Relaxed surfaces of MnNiSi (Pnma)

Miller indices refer to the conventional cell with roughly a = 5.9 Å, b = 3.6 Å, c = 6.9 Å. A slab's termination, or an adsorbate's site, needn't be the most stable one. Unless it was free, the lattice is the bulk crystal's, which may come from another functional.

A (212) slab (24 Mn, 24 Ni and 24 Si atoms, net moment 83.6 μB), relaxed in r2SCAN:
72
Lattice="9.0639 0 0 3.8845 8.3681 0 0 0 25.5116" pbc="T T F"
Si 11.914 7.344 7.091
Mn 9.483 1.025 7.342
Ni 6.871 0.719 7.768
Mn 3.15 5.018 7.811
Si 2.227 2.775 7.927
Si 5.587 4.899 7.923
Ni 4.927 7.011 7.882
Ni 2.788 0.612 8.197
Mn 4.677 2.631 8.347
Ni 10.124 6.7 8.323
Si 4.904 0.126 8.644
Si 7.963 2.244 8.91
Mn 7.374 6.443 8.865
Mn 9.486 4.265 9.031
Ni 6.732 3.938 9.602
Ni 1.016 1.773 9.726
Mn 12.152 8.099 9.681
Si 5.541 7.95 9.819
Si 11.272 5.768 9.982
Ni 6.186 1.419 10.146
Ni 2.82 3.587 10.075
Mn 4.675 5.639 10.248
Mn 3.533 1.076 10.727
Si 4.915 3.175 10.812
Si 8.057 5.187 10.925
Mn 9.413 7.274 10.86
Mn 8.259 2.701 11.484
Ni 6.699 6.916 11.494
Ni 10.135 4.724 11.671
Si 7.33 0.424 11.836
Si 1.672 2.553 11.758
Ni 11.874 6.626 11.982
Mn 0.768 0.255 12.073
Ni 6.241 4.452 12.128
Mn 3.529 4.062 12.679
Si 4.887 6.161 12.729
Mn 5.534 1.902 12.833
Si 8.062 8.171 12.782
Ni 2.823 1.512 13.383
Mn 8.296 5.709 13.439
Ni 10.138 7.706 13.53
Si 10.797 5.539 13.676
Ni 7.993 1.24 13.841
Si 7.392 3.411 13.754
Mn 9.869 3.263 14.028
Ni 6.25 7.416 14.018
Si 1.007 0.776 14.587
Si 4.149 2.789 14.7
Mn 3.535 7.058 14.651
Mn 5.531 4.888 14.784
Mn 4.388 0.325 15.263
Ni 6.244 2.377 15.436
Ni 2.877 4.545 15.366
Si 6.856 0.196 15.53
Si 7.407 6.382 15.692
Ni 8.048 4.191 15.786
Mn 9.86 6.232 15.831
Ni 2.332 2.026 15.91
Mn 8.641 1.699 16.481
Si 10.164 3.72 16.601
Mn 5.574 7.889 16.646
Si 4.16 5.837 16.867
Mn 4.387 3.333 17.164
Ni 11.888 7.631 17.188
Ni 6.276 5.351 17.315
Si 3.477 1.065 17.588
Si 6.836 3.189 17.584
Ni 8.021 7.321 17.629
Mn 5.914 0.946 17.701
Ni 11.256 5.245 17.743
Mn 8.645 4.939 18.169
Si 10.099 6.988 18.421

A (211) slab (20 Mn, 20 Ni and 20 Si atoms, net moment 68.9 μB), relaxed in r2SCAN:
60
Lattice="7.7085 0 0 -3.237 8.6392 0 0 0 24.6619" pbc="T T F"
Ni 6.299 0.455 7.362
Si 1.222 4.835 7.631
Si 5.128 4.673 7.798
Mn 4.663 7.131 7.838
Si 4.282 1.071 8.003
Mn 2.308 2.652 7.997
Ni -0.725 5.868 7.982
Mn -0.579 3.192 8.059
Ni -0.784 8.465 8.07
Si 0.564 0.975 8.182
Mn 1.583 7.246 8.303
Ni 3.154 5.065 8.799
Ni 4.645 2.98 9.201
Mn 6.148 0.82 9.823
Si -0.46 7.112 9.824
Si 3.411 7.004 9.988
Ni -2.396 8.245 10.122
Ni 0.79 2.173 10.188
Mn 0.665 4.902 10.161
Mn 5.431 5.479 10.253
Mn 3.225 0.94 10.407
Si 2.708 3.393 10.363
Si -1.191 3.262 10.488
Ni 1.447 7.358 11.044
Ni 3.002 5.328 11.475
Si 1.19 0.809 11.989
Mn 4.501 3.112 12.049
Si 5.045 0.684 12.096
Ni 6.936 1.893 12.269
Mn -0.977 7.203 12.267
Ni -0.846 4.464 12.393
Mn 3.83 7.793 12.395
Mn 1.589 3.245 12.613
Si 1.045 5.673 12.566
Si 4.9 5.549 12.673
Ni 3.088 1.029 13.187
Ni 1.406 7.639 13.618
Si -0.427 3.095 14.174
Si 3.382 2.964 14.299
Mn 2.865 5.417 14.255
Mn 0.659 0.878 14.409
Mn 5.425 1.455 14.501
Ni 5.3 4.184 14.474
Ni -2.46 6.752 14.54
Si -0.558 7.993 14.674
Mn -0.058 5.537 14.839
Si 3.313 7.885 14.838
Ni 1.445 3.378 15.461
Ni 2.936 1.292 15.863
Mn 1.27 7.751 16.358
Si 5.526 5.382 16.48
Mn -1.04 3.165 16.602
Ni 3.637 6.531 16.591
Ni 6.815 0.49 16.68
Mn 3.782 3.705 16.665
Si 1.807 5.286 16.659
Mn -1.81 7.866 16.824
Si 0.961 1.685 16.864
Si 4.868 1.523 17.03
Ni -0.209 5.902 17.3

A (103) slab (20 Mn, 20 Ni and 20 Si atoms, net moment 68.2 μB), relaxed in r2SCAN:
60
Lattice="3.5322 0 0 0 19.0742 0 0 0 25.4674" pbc="T T F"
Si 0.883 15.358 7.258
Ni 2.649 6.259 7.88
Si 2.649 8.505 8.067
Mn 2.649 0.165 8.409
Mn 2.649 3.462 8.516
Mn 0.883 10.203 8.536
Ni 0.883 17.206 8.482
Si 0.883 5.19 8.61
Ni 2.649 15.306 8.574
Mn 0.883 13.206 8.655
Si 0.883 1.777 9.094
Ni 0.883 7.533 9.126
Ni 2.649 11.657 9.846
Si 2.649 17.226 9.829
Si 2.649 13.894 10.34
Ni 0.883 3.737 10.43
Mn 2.649 5.845 10.465
Ni 2.649 1.823 10.602
Mn 2.649 8.967 10.588
Mn 0.883 15.602 10.712
Mn 0.883 18.822 10.673
Si 0.883 10.71 10.952
Si 0.883 7.338 11.386
Ni 0.883 12.942 11.369
Si 2.649 3.768 11.84
Ni 2.649 17.191 12.064
Si 2.649 0.402 12.366
Mn 0.883 2.133 12.691
Ni 0.883 9.252 12.666
Mn 2.649 11.342 12.681
Mn 0.883 5.271 12.787
Ni 2.649 7.361 12.801
Mn 2.649 14.48 12.776
Si 0.883 16.211 13.101
Ni 0.883 18.496 13.403
Si 0.883 12.845 13.628
Ni 2.649 3.671 14.099
Si 2.649 9.275 14.081
Si 2.649 5.903 14.515
Mn 2.649 1.011 14.756
Mn 2.649 16.866 14.795
Mn 0.883 7.647 14.88
Ni 0.883 14.79 14.865
Mn 0.883 10.768 15.003
Ni 2.649 12.876 15.037
Si 0.883 2.719 15.128
Ni 0.883 4.956 15.621
Si 0.883 18.461 15.638
Ni 2.649 9.08 16.342
Si 2.649 14.836 16.374
Mn 2.649 3.407 16.813
Ni 0.883 1.307 16.893
Mn 2.649 6.41 16.931
Si 2.649 11.423 16.858
Mn 0.883 13.151 16.952
Ni 2.649 18.482 16.986
Mn 0.883 16.448 17.058
Si 0.883 8.108 17.4
Ni 0.883 10.354 17.587
Si 2.649 1.255 18.209

A (113) slab (24 Mn, 24 Ni and 24 Si atoms, net moment 82.5 μB), relaxed in r2SCAN with the first 29 atoms held:
72
Lattice="6.9055 0 0 -1.4852 11.3953 0 0 0 25.1826" pbc="T T F"
Si 3.468 3.984 10.743
Ni 3.882 6.209 10.692
Si -0.597 9.62 10.79
Mn 3.917 8.941 10.938
Mn -0.439 7.08 10.989
Ni 0.796 11.38 11.089
Ni 1.333 8.986 11.857
Mn 6.602 0.029 12.008
Mn 4.053 1.89 11.957
Si 0.146 4.986 12.203
Si 2.725 10.746 12.156
Ni -0.269 2.761 12.254
Ni 2.075 3.784 12.517
Si 1.661 1.559 12.568
Si 4.502 7.195 12.615
Mn 4.66 4.655 12.814
Mn 2.11 6.516 12.763
Ni -1.011 8.954 12.914
Ni -0.474 6.561 13.682
Mn 3.31 8.999 13.833
Mn 0.761 10.86 13.782
Si 5.245 2.56 14.028
Si 0.918 8.32 13.981
Ni 4.83 0.335 14.079
Ni 0.269 1.359 14.342
Si 2.695 4.769 14.44
Si 5.274 10.529 14.393
Mn 2.853 2.23 14.639
Mn 0.303 4.09 14.588
Si 4.555 3.067 7.047
Mn 2.167 2.351 7.391
Mn 4.808 0.674 7.562
Ni 5.848 4.808 7.559
Ni 6.49 2.451 8.19
Si 0.955 4.263 8.327
Mn 0.75 6.748 8.324
Mn 3.328 4.859 8.395
Si 3.853 9.807 8.386
Ni 3.291 7.683 8.656
Si 5.192 6.521 8.75
Si 2.689 0.565 8.922
Ni 5.758 8.669 8.878
Mn -1.176 11.375 9.065
Mn 1.379 9.498 9.182
Ni 4.065 2.419 9.279
Ni 3.157 11.366 10.022
Mn 5.863 4.34 10.097
Mn 1.497 2.465 10.166
Si 6.004 1.77 10.298
Ni 1.514 5.161 10.4
Si 1.952 7.386 10.391
Ni 4.053 6.564 14.751
Ni 4.586 4.115 15.502
Mn 1.51 6.581 15.618
Mn -1.041 8.432 15.592
Si 5.964 5.898 15.775
Ni 1.556 9.278 15.914
Si 3.506 0.067 15.973
Ni 3.942 10.316 16.132
Si 3.524 8.144 16.341
Mn 5.394 1.682 16.376
Si 0.853 2.291 16.392
Mn -0.424 11.165 16.452
Ni 2.227 4.115 16.631
Ni 2.853 1.751 17.186
Mn -0.394 4.162 17.416
Mn 3.996 5.909 17.417
Si 4.215 3.433 17.7
Ni -0.352 6.857 17.667
Si 0.131 9.044 17.675
Ni 1.982 7.763 17.881
Si 1.5 5.65 18.087

A (010) slab (12 Mn, 12 Ni and 12 Si atoms, net moment 40.8 μB), relaxed in r2SCAN:
36
Lattice="5.9337 0 0 0 6.8516 0 0 0 23.1105" pbc="T T F"
Si 4.305 0.885 6.955
Si 1.339 2.541 6.955
Ni 2.096 0.424 7.193
Ni 5.062 3.001 7.193
Mn 2.787 4.604 7.177
Mn 5.754 5.673 7.177
Mn 0.143 1.216 8.844
Mn 3.11 2.21 8.844
Ni 0.886 3.834 8.868
Si 4.549 4.287 8.91
Si 1.582 5.99 8.91
Ni 3.853 6.443 8.868
Ni 2.117 0.421 10.666
Si 4.366 0.871 10.665
Si 1.399 2.555 10.665
Ni 5.084 3.005 10.666
Mn 2.803 4.61 10.67
Mn 5.77 5.667 10.67
Mn 0.164 1.184 12.44
Mn 3.131 2.242 12.44
Ni 0.85 3.847 12.444
Si 4.535 4.297 12.446
Si 1.568 5.981 12.446
Ni 3.817 6.43 12.444
Ni 2.081 0.408 14.242
Si 4.352 0.861 14.201
Si 1.385 2.564 14.201
Ni 5.048 3.017 14.242
Mn 2.824 4.642 14.266
Mn 5.791 5.635 14.266
Mn 0.18 1.179 15.934
Mn 3.147 2.247 15.934
Ni 0.871 3.85 15.918
Ni 3.838 6.427 15.918
Si 4.595 4.31 16.155
Si 1.628 5.967 16.155

A (001) slab (8 Mn, 8 Ni and 8 Si atoms, net moment 26.2 μB), relaxed in r2SCAN:
24
Lattice="3.5322 0 0 0 5.9337 0 0 0 26.9057" pbc="T T F"
Mn 0.883 3.113 7.208
Si 2.649 1.322 7.297
Ni 2.649 5.073 7.952
Ni 0.883 0.878 8.685
Si 0.883 4.57 9.203
Mn 2.649 2.764 9.472
Mn 2.649 5.792 10.583
Si 0.883 1.569 10.847
Ni 0.883 3.82 11.318
Ni 2.649 2.136 12.154
Si 2.649 4.382 12.621
Mn 0.883 0.184 12.912
Mn 0.883 3.151 13.993
Si 2.649 1.415 14.285
Ni 2.649 5.103 14.752
Ni 0.883 0.853 15.588
Si 0.883 4.536 16.059
Mn 2.649 2.825 16.322
Mn 2.649 5.731 17.434
Si 0.883 1.603 17.702
Ni 0.883 3.845 18.22
Ni 2.649 2.107 18.954
Si 2.649 4.289 19.608
Mn 0.883 0.146 19.698

A (021) slab (24 Mn, 24 Ni and 24 Si atoms, net moment 84.7 μB), relaxed in r2SCAN:
72
Lattice="5.9337 0 0 0 14.1511 0 0 0 25.1273" pbc="T T F"
Mn 5.727 13.318 7.28
Si 4.369 1.232 7.51
Ni 2.139 0.815 7.651
Si 1.264 2.881 7.889
Mn 3.088 9.446 8.166
Ni 5.029 3.206 8.289
Si 4.462 11.464 8.345
Ni 0.793 11.085 8.439
Mn 2.842 4.744 8.633
Si 1.74 13.054 8.716
Mn 5.881 5.647 8.875
Ni 3.899 13.609 8.967
Si 4.397 7.601 9.163
Ni 2.131 7.222 9.267
Mn 0.21 1.019 9.405
Si 1.209 9.223 9.627
Mn 3.114 1.984 9.664
Ni 4.982 9.756 9.833
Ni 0.917 3.512 10.113
Si 4.57 3.968 10.286
Mn 2.75 11.302 10.253
Mn 5.765 12.34 10.485
Si 1.619 5.59 10.7
Ni 3.865 6.037 10.774
Ni 2.093 13.874 10.848
Si 4.357 0.194 11.036
Mn 0.132 7.557 11.176
Mn 3.115 8.558 11.344
Si 1.408 1.796 11.498
Ni 5.094 2.245 11.604
Ni 0.856 10.099 11.744
Si 4.531 10.549 11.895
Mn 2.801 3.805 12.042
Mn 5.785 4.851 12.299
Si 1.562 12.195 12.301
Ni 3.807 12.624 12.396
Ni 2.127 6.398 12.731
Mn 0.149 0.02 12.828
Si 4.372 6.827 12.826
Mn 3.133 1.067 13.086
Si 1.403 8.474 13.232
Ni 5.077 8.924 13.383
Ni 0.84 2.627 13.523
Si 4.526 3.076 13.629
Mn 2.819 10.464 13.784
Mn 5.801 11.466 13.951
Si 1.577 4.678 14.092
Ni 3.841 5.148 14.28
Ni 2.069 12.985 14.353
Si 4.315 13.433 14.427
Mn 0.169 6.682 14.642
Si 1.364 0.904 14.841
Mn 3.183 7.72 14.874
Ni 5.017 1.36 15.014
Ni 0.952 9.267 15.294
Mn 2.82 2.887 15.463
Si 4.724 9.799 15.501
Mn 5.724 3.852 15.722
Ni 3.803 11.801 15.86
Si 1.536 11.422 15.964
Ni 2.035 5.414 16.16
Mn 0.052 13.376 16.253
Si 4.193 5.969 16.411
Mn 3.092 0.127 16.494
Ni 5.14 7.938 16.688
Ni 0.904 1.665 16.838
Si 1.472 7.558 16.783
Mn 2.846 9.576 16.961
Si 4.669 1.991 17.239
Ni 3.795 4.056 17.476
Si 1.565 3.64 17.617
Mn 0.207 5.704 17.847

A (011) slab (16 Mn, 16 Ni and 16 Si atoms, net moment 55.4 μB), relaxed in r2SCAN:
48
Lattice="5.9337 0 0 0 7.7085 0 0 0 26.3444" pbc="T T F"
Mn 5.813 0.955 7.313
Mn 3.087 4.809 7.313
Ni 2.159 2.422 7.924
Si 4.418 2.829 7.942
Ni 0.808 6.276 7.924
Si 4.482 6.683 7.942
Si 1.746 0.391 8.707
Si 1.221 4.245 8.707
Ni 3.901 0.876 9.051
Ni 5 4.73 9.051
Mn 0.197 2.245 9.795
Mn 2.77 6.099 9.795
Mn 3.125 3.223 10.226
Mn 5.775 7.077 10.226
Ni 2.109 0.761 10.959
Ni 0.858 4.615 10.959
Si 4.363 1.192 11.224
Si 4.538 5.047 11.224
Si 1.403 2.662 11.984
Si 1.563 6.516 11.984
Ni 5.087 3.087 12.193
Ni 3.813 6.941 12.193
Mn 0.174 0.638 12.931
Mn 2.793 4.492 12.931
Mn 3.141 1.598 13.414
Mn 5.76 5.452 13.414
Ni 0.846 3.003 14.151
Ni 2.121 6.858 14.151
Si 4.53 3.428 14.361
Si 4.37 7.282 14.361
Si 1.396 1.043 15.12
Si 1.571 4.898 15.12
Ni 5.075 1.475 15.386
Ni 3.825 5.329 15.386
Mn 2.809 2.867 16.118
Mn 0.158 6.721 16.118
Mn 5.737 3.845 16.55
Mn 3.164 7.7 16.55
Ni 0.934 1.36 17.293
Ni 2.033 5.214 17.293
Si 4.713 1.845 17.638
Si 4.188 5.699 17.638
Si 1.515 3.261 18.402
Ni 3.775 3.668 18.42
Si 1.451 7.115 18.402
Ni 5.126 7.522 18.42
Mn 2.846 1.281 19.031
Mn 0.121 5.135 19.031
